Relaxed structures: Pnnm CuSe2(101) on P4/mmm FePt(001)

1 cell of CuSe2(101) on 5 of FePt(001), with [10-1] along [120]; the film is strained by −1.6% and −2.4% in the plane and +3.1% along its normal. The learned potential PET-MAD placed the film on the substrate, for up to three pairs of terminations. DFT then relaxed up to 6 Å on each side of the interface, with the rest of the substrate held and the rest of the film rigid, and the same atoms of each slab alone.

The strained slab of Pnnm CuSe2(101) alone (8 Cu and 16 Se atoms), relaxed in r2SCAN+rVV10:
24
Lattice="2.7272 5.4544 0 -5.4544 2.7272 0 0 0 24" pbc="T T F"
Se -2.066 1.998 6.762
Se 0.709 4.02 6.764
Cu -0.473 0.287 7.559
Cu -1.616 4.268 7.56
Se -4.101 4.739 7.834
Se -1.333 6.764 7.832
Se -1.105 3.93 9.963
Se 1.677 5.948 9.963
Cu 0.691 2.202 10.373
Cu -0.783 6.348 10.369
Se -3.061 3.234 11.036
Se -3.16 6.692 11.035
Se -0.09 2.396 12.977
Se -0.156 5.84 12.973
Cu -2.468 2.763 13.597
Cu 1.556 4.155 13.6
Se -4.898 3.146 14.053
Se -2.125 5.173 14.053
Se -1.891 2.334 16.199
Se 0.87 4.359 16.201
Cu -0.042 0.62 16.459
Cu -1.612 4.815 16.458
Se -3.938 5.079 17.264
Se -1.157 7.098 17.261
